Relaxed structures: amorphous As5S52Te43

A learned potential made each cell by melting and quenching, and DFT then relaxed it at 0 K.

A cell of the glass, with its volume free (As4S52Te43), relaxed in r2SCAN+rVV10:
99
Lattice="14.4158 0 0 0 14.4158 0 0 0 14.4158" pbc="T T T"
S 3.082 2.999 0.074
Te 8.655 3.14 0.403
S 8.422 9.787 0.547
Te 13.143 4.296 0.794
S 11.531 8.142 0.943
S 9.31 5.483 1.059
S 13.103 9.433 1.131
Te 12.456 1.631 1.563
As 4.513 11.761 1.612
Te 4.051 4.518 1.708
S 7.833 6.477 1.857
S 4.627 9.501 1.97
S 6.212 3.462 2.064
S 11.955 12.739 2.206
Te 6.281 0.381 2.322
Te 0.614 5.027 2.683
Te 9.546 12.795 2.743
S 6.44 12.369 2.774
S 2.956 12.414 3.021
Te 1.949 2.694 3.299
Te 12.938 10.809 3.306
Te 2.642 9.113 3.354
Te 9.672 1.489 3.468
Te 13.984 1.158 3.795
S 7.541 9.254 3.937
Te 6.785 5.081 3.996
S 10.593 3.795 4.154
S 3.163 7.078 4.215
S 7.313 1.015 4.395
S 9.492 9.695 4.399
S 12.207 6.996 4.76
S 14.241 7.483 4.883
S 9.507 11.642 5.055
Te 3.545 11.071 5.245
S 10.825 0.668 5.426
S 13.013 12.441 5.531
S 5.56 3.415 5.594
Te 12.2 2.768 5.711
S 0.011 9.334 5.673
Te 6.374 8.751 5.97
Te 1.333 13.173 6.152
S 3.391 0.102 6.363
Te 0.413 4.738 6.429
S 7.27 6.521 6.352
S 4.198 4.593 6.459
Te 11.374 7.187 7.012
S 3.455 9.282 7.186
Te 11.58 11.383 7.151
Te 13.939 0.687 7.44
Te 7.554 2.323 7.59
S 6.275 13.87 7.64
S 9.147 4.109 7.721
Te 1.264 2.744 8.124
Te 5.427 5.901 8.186
Te 0.02 8.885 8.247
Te 12.734 5.101 8.371
As 4.088 13.704 8.358
S 9.079 8.809 8.503
S 2.169 10.145 8.464
S 13.323 10.999 8.764
S 9.037 0.771 8.995
S 8.102 11.757 9.099
S 3.232 5.091 9.549
S 4.057 1.082 9.695
S 10.51 9.582 9.731
As 7.309 13.77 9.669
Te 8.761 5.024 10.009
S 2.198 6.775 10.021
Te 7.485 7.682 10.13
Te 12.049 1.584 10.264
Te 0.784 13.022 10.337
S 10.903 5.841 10.37
S 0.183 9.107 11.045
As 9.231 11.063 10.965
S 10.793 12.712 11.041
Te 3.619 8.432 11.126
Te 1.864 1.008 11.293
Te 9.574 2.033 11.493
Te 5.812 3.002 11.662
S 13.521 2.769 11.753
S 5.799 6.315 11.816
Te 4.285 12.013 11.913
S 13.305 7.954 12.037
Te 3.159 4.036 12.277
Te 0.583 11.483 12.707
S 6.854 4.892 12.862
S 14.37 1.382 12.995
S 5.97 1.208 13.128
Te 6.876 12.657 13.066
Te 0.305 6.431 13.405
S 3.595 7.66 13.435
Te 11.453 12.64 13.358
S 10.698 3.171 13.484
Te 10.132 8.717 13.488
Te 3.424 14.015 13.617
S 6.816 10.224 13.875
S 1.789 8.191 14.243
S 1.258 13.167 14.349
Te 9.294 14.057 14.395

A cell of the glass, with its volume free (As6S52Te43), relaxed in r2SCAN+rVV10:
101
Lattice="14.4162 0 0 0 14.4162 0 0 0 14.4162" pbc="T T T"
S 8.532 2.479 0.142
S 5.999 10.95 0.176
S 14.036 2.176 0.252
Te 4.395 6.494 0.32
S 2.031 4.692 0.392
S 5.971 4.532 0.476
Te 13.232 12.438 0.545
S 9.21 5.638 0.758
Te 3.593 1.272 0.946
Te 2.672 9.264 0.884
S 8.686 12.575 1.139
S 6.248 7.698 1.428
S 7.566 10.884 1.473
Te 11.94 8.923 1.664
Te 4.04 11.769 1.747
As 7.238 5.714 1.952
Te 7.404 -0.001 2.17
As 10.785 1.358 2.345
S 0.442 7.155 2.449
S 4.001 3.71 2.693
S 11.152 3.549 3.043
Te 9.707 7.949 3.01
S 1.778 12.517 3.015
S 13.173 3.966 3.125
Te 12.155 12.51 3.09
Te 1.789 1.053 3.167
S 12.457 0.416 3.589
S 5.644 2.325 3.552
S 9.024 0.879 3.732
S 3.617 7.367 3.788
S 2.472 3.408 3.899
Te 1.21 7.028 4.633
S 8.384 11.493 4.559
S 4.728 1.33 4.969
S 13.784 4.222 5.051
S 1.331 9.544 5.166
Te 2.501 12.527 5.317
Te 6.395 12.672 5.338
Te 12.616 6.778 5.379
S 4.859 7.168 5.39
Te 8.554 8.62 5.531
S 9.986 12.334 5.515
S 5.403 5.226 5.584
Te 12.228 9.607 5.721
Te 14.405 1.548 5.818
Te 8.49 4.419 5.816
S 10.672 3.455 6.324
Te 0.101 13.166 6.441
S 0.045 9.786 6.691
S 9.135 6.561 6.758
Te 5.854 1.923 7.397
S 4.358 9.741 7.518
S 8.987 0.509 7.556
Te 4.213 4.165 7.569
Te 6.533 11.014 7.658
S 13.013 6.666 7.813
Te 2.342 7.143 7.905
Te 1.443 2.389 8.023
Te 9.542 12.498 7.983
S 12.119 0.361 8.122
S 0.347 5.733 8.182
Te 10.279 9.329 8.335
S 10.771 3.511 8.357
S 3.586 13.451 8.47
S 2.259 12.062 9.108
As 10.249 1.416 9.182
Te 13.962 0.614 9.626
Te 7.538 5.171 9.575
Te 7.73 8.696 9.607
As 3.628 10.231 9.593
S 1.866 8.791 9.751
Te 7.258 2.527 9.994
Te 12.817 11.583 10.065
Te 3.773 0.959 10.268
S 11.739 9.497 10.336
S 9.425 12.871 10.831
Te 5.889 13.541 10.909
S 13.002 2.224 11.096
S 3.843 4.59 11.061
S 12.959 6.345 11.109
Te 5.562 6.271 11.286
S 11.328 12.917 11.538
S 2.008 0.174 11.647
S 0.208 5.489 11.812
S 9.728 7.19 11.852
Te 7.168 10.109 11.869
Te 1.092 10.67 12.09
S 4.295 3.011 12.28
S 10.898 4.107 12.757
Te 8.918 0.775 12.881
As 11.534 6.259 12.953
S 14.014 8.972 12.979
S 3.182 9.757 12.991
Te 12.913 0.677 13.146
S 6.679 14.223 13.058
As 8.687 4.39 13.319
Te 1.695 2.822 13.408
Te 8.756 8.522 13.647
Te 0.767 7.003 13.83
Te 2.988 13.334 13.925
Te 11.087 10.663 14.08

A cell of the glass, with its volume free (As4S52Te43), relaxed in r2SCAN+rVV10:
99
Lattice="14.4821 0 0 0 14.4821 0 0 0 14.4821" pbc="T T T"
Te 13.4 0.346 0.218
S 9.339 12.469 0.248
S 12.529 3.856 0.506
Te 8.476 5.842 0.563
S 12.601 11.135 1.15
Te 4.648 5.281 1.295
Te 10.674 7.356 1.266
S 1.301 6.657 1.375
Te 6.234 0.5 1.532
Te 9.344 3.361 1.528
S 14.449 8.205 1.709
Te 6.354 11.049 1.716
S 4.665 7.584 2.009
Te 7.058 8.432 2.238
Te 10.191 0.457 2.421
S 9.923 9.246 2.354
Te 1.972 13.006 2.402
S 1.246 3.334 2.774
S 12.349 12.191 2.851
Te 2.684 10.338 3.142
S 13.457 7.726 3.449
Te 0.182 1.281 3.479
Te 4.929 3.851 3.635
S 8.272 14.149 3.726
S 3.584 14.288 3.789
S 4.836 10.9 3.901
Te 8.644 3.396 4.304
As 13.797 11.136 4.282
Te 8.541 11.79 4.345
Te 12.34 2.445 4.461
Te 7.368 5.782 4.618
Te 2.355 4.141 4.751
Te 0.919 7.359 4.982
S 9.763 6.593 5.191
S 9.878 8.529 5.474
S 0.072 12.909 5.499
S 12.201 10.783 5.893
As 3.564 13.531 5.907
S 5.871 13.894 6.002
Te 13.677 4.191 6.141
As 10.724 13.831 6.137
S 3.488 6.769 6.401
Te 6.077 10.078 6.68
S 9.09 12.325 6.669
S 9.718 1.319 6.769
S 0.725 9.147 6.765
S 2.845 0.961 6.931
S 2.435 10.168 6.852
S 5.698 2.966 7.086
As 13.47 11.994 7.309
Te 7.558 4.419 7.684
S 9.717 8.873 7.71
Te 4.06 8.492 7.843
Te 6.377 0.756 7.888
S 12.013 13.626 7.963
Te 13.959 2.34 8.238
S 12.685 7.505 8.342
Te 1.247 5.935 8.398
S 9.377 7.191 8.609
Te 10.616 2.187 8.868
S 3.11 4.454 8.94
S 11.352 6.165 8.918
S 6.845 10.371 9.002
Te 3.671 0.501 9.134
S 5.624 11.915 9.62
S 13.071 8.859 9.896
Te 8.156 3.009 10.074
Te 14.123 4.421 10.11
Te 9.07 13.503 10.306
S 13.17 12.058 10.491
S 4.073 11.204 10.702
S 0.593 12.493 10.762
Te 1.103 0.569 10.904
S 6.236 6.894 10.904
Te 10.102 11.009 10.853
Te 2.632 3.876 11.25
S 2.026 7.898 11.152
S 5.156 3.794 11.554
S 12.206 2.553 11.685
Te 14.084 7.655 11.704
Te 6.903 13.847 11.986
S 9.612 7.391 12.05
Te 7.324 8.523 12.216
S 11.984 11.6 12.253
Te 11.73 0.277 12.393
S 5.689 5.507 12.452
Te 2.973 14.05 12.753
S 2.923 8.096 12.962
Te 10.943 4.108 13.068
Te 4.888 11.111 13.147
S 10.842 8.333 13.272
S 2.76 10.039 13.618
S 0.762 5.745 14.089
S 8.069 11.077 14.115
Te 8.463 0.324 14.246
S 14.439 3.849 14.271
S 3.08 1.353 14.429
S 4.998 2.004 14.467
Te 14.455 12.281 14.452

A cell of the glass, with its volume free (As6S52Te43), relaxed in r2SCAN+rVV10:
101
Lattice="14.4988 0 0 0 14.4988 0 0 0 14.4988" pbc="T T T"
S 7.604 0.132 0.064
Te 2.89 9.63 0.411
Te 13.199 10.885 0.716
S 7.667 8.391 0.813
Te 0.822 12.68 0.801
Te 1.012 3.703 0.852
S 11.617 3.787 1.148
Te 4.739 2.508 1.183
S 7.038 10.221 1.403
Te 8.781 1.539 1.491
S 13.211 7.236 1.558
As 9.692 7.951 1.892
As 13.932 1.628 2.378
Te 11.451 13.107 2.373
Te 4.185 7.978 2.556
Te 1.503 5.552 2.718
S 11.882 2.61 2.755
S 10.269 9.831 2.774
Te 4.176 12.682 2.978
Te 2.793 0.5 3.11
S 8.168 5.098 3.077
S 12.266 6.198 3.054
S 9.594 0.04 3.229
S 13.38 14.052 3.437
Te 5.449 4.968 3.472
S 6.376 13.548 3.495
Te 6.103 9.929 3.617
S 8.609 6.938 3.799
S 3.018 4.693 4.339
S 0.441 2.322 4.352
Te 13.95 9.318 4.614
S 1.162 10.958 4.643
S 7.395 2.125 4.664
S 3.019 8.112 4.798
S 5.568 2.9 4.879
Te 8.653 10.431 5.061
Te 10.725 6.955 5.325
S 2.923 9.98 5.427
S 2.35 0.294 5.659
Te 10.537 12.553 5.712
As 7.042 13.606 5.671
S 13.477 2.127 5.765
S 12.61 3.955 5.816
As 8.789 3.32 6.156
S 3.605 13.462 6.436
S 6.855 11.505 6.53
Te 0.139 5.288 6.578
S 9.745 1.359 6.734
S 5.34 0.008 6.903
S 14.35 8.991 7.048
Te 13.535 12.803 7.243
Te 8.57 6.781 7.281
S 2.671 6.255 7.599
S 7.206 3.472 7.767
Te 12.914 7.237 7.767
S 9.828 12.742 8.003
S 10.631 4.257 8.225
S 11.185 9.449 8.33
Te 1.558 3.229 8.389
As 10.806 2.01 8.652
Te 5.016 9.173 8.684
S 0.879 12.192 8.669
S 13.995 1.945 8.863
Te 8.735 8.709 9.257
As 8.643 4.316 9.354
Te 11.828 12.937 9.496
Te 6.776 12.963 9.753
S 1.493 13.786 9.806
Te 2.799 6.664 9.88
Te 3.342 1.617 9.991
S 6.414 7.795 10.037
Te 1.42 9.206 10.134
S 4.435 3.809 10.218
S 9.235 2.2 10.257
Te 4.377 11.329 10.3
Te 11.943 10.249 10.454
S 13.679 1.893 10.853
S 8.565 11.523 10.911
Te 0.717 5.069 10.958
Te 10.838 6.886 11.035
S 6.532 14.477 11.491
Te 14.394 14.076 11.628
Te 6.325 3.579 11.669
S 14.379 8.412 11.87
S 8.714 6.804 12.449
S 0.875 6.86 12.714
Te 12.252 5.283 12.796
Te 4.476 13.434 12.81
S 8.218 11.443 12.888
Te 1.877 11.617 12.95
Te 4.5 8.095 13.27
S 11.878 11.573 13.344
S 3.587 5.848 13.539
Te 3.315 1.334 13.551
S 8.432 3.715 13.708
Te 11.073 2.096 13.867
S 9.059 5.662 14.033
Te 9.712 13.044 13.974
S 13.12 0.978 14.076
Te 5.723 4.732 14.158
S 12.171 7.339 14.34

A cell of the glass, with its volume free (As4S52Te43), relaxed in r2SCAN+rVV10:
99
Lattice="14.3945 0 0 0 14.3945 0 0 0 14.3945" pbc="T T T"
Te 10.887 5.344 0.144
Te 4.893 8.099 0.336
Te 12.669 10.629 0.639
S 6.604 1.013 0.887
S 2.568 11.867 0.931
Te 10.633 13.955 0.863
Te 7.279 11.915 0.977
Te 9.423 3.265 1.163
S 13.014 13.208 1.578
S 1.374 7.022 1.804
S 2.285 8.798 1.75
Te 13.825 4.029 1.886
As 4.876 5.87 1.854
S 7.024 5.574 2.022
Te 2.481 3.743 2.111
S 13.849 1.682 2.221
S 9.676 12.26 2.246
Te 1.791 1.166 2.67
S 9.926 9.203 2.807
Te 7.524 9.251 2.79
S 10.863 2.315 2.921
S 4.683 2.897 3.043
Te 13.324 7.206 3.178
Te 7.394 1.061 3.255
Te 13.466 9.888 3.35
Te 10.35 6.864 3.508
S 13.229 13.044 3.567
S 5.643 13.822 3.774
Te 4.973 6.689 4.389
Te 11.622 3.943 4.549
S 7.362 10.822 4.714
Te 3.39 10.371 4.812
Te 10.71 13.327 4.871
Te 2.269 6.875 5.182
Te 4.695 3.38 5.4
Te 13.92 0.857 5.716
Te 8.118 4.711 5.801
Te 1.68 12.258 5.926
As 5.669 14.058 6.03
S 7.65 0.877 6.094
Te 9.119 7.217 6.126
Te 1.583 4.207 6.269
Te 5.725 10.083 6.318
S 4.084 1.253 6.423
S 10.106 3.452 6.393
S 8.824 13.629 6.513
S 12.37 13.624 6.675
S 13.8 5.313 6.762
Te 10.97 10.451 7.023
S 13.199 9.565 7.081
S 2.563 7.907 7.342
Te 0.427 11.088 8.09
Te 0.24 1.67 8.276
S 8.089 11.354 8.72
S 12.606 2.773 8.926
S 4.849 5.789 8.91
S 11.454 5.952 8.93
As 2.638 6.212 8.878
As 13.472 4.921 8.981
Te 7.847 7.638 9.006
S 7.602 0.761 9.148
S 6.953 2.715 9.079
S 3.269 12.049 9.19
S 4.119 13.875 9.428
S 8.583 3.863 9.506
Te 9.749 9.582 9.566
Te 5.281 9.324 10.023
S 6.747 11.362 10.187
S 10.997 13.759 10.228
S 2.647 7.777 10.509
S 2.698 0.43 10.63
S 4.065 3.327 10.557
Te 0.048 7.884 10.642
S 3.616 10.96 10.878
Te 11.52 7.261 10.991
S 7.875 0.171 11.085
S 11.405 12.044 11.285
S 9.886 0.621 11.39
Te 7.939 5.324 11.41
Te 4.656 5.383 11.59
S 1.106 4.111 11.906
S 0.77 11.647 11.961
Te 11.622 4.001 12.197
Te 3.99 1.638 12.324
S 7.835 9.418 12.74
Te 13.275 12.791 12.693
Te 0.741 1.957 12.947
S 7.375 3.455 12.988
S 12.559 2.035 13.111
S 2.299 5.217 13.091
Te 0.068 7.254 13.439
S 5.488 3.944 13.641
S 5.425 11.609 13.567
Te 1.635 10.045 13.866
S 8.86 10.724 13.869
S 12.377 8.357 13.964
S 3.943 12.847 14.17
Te 7.619 7.373 14.336
S 7.865 14.197 14.257
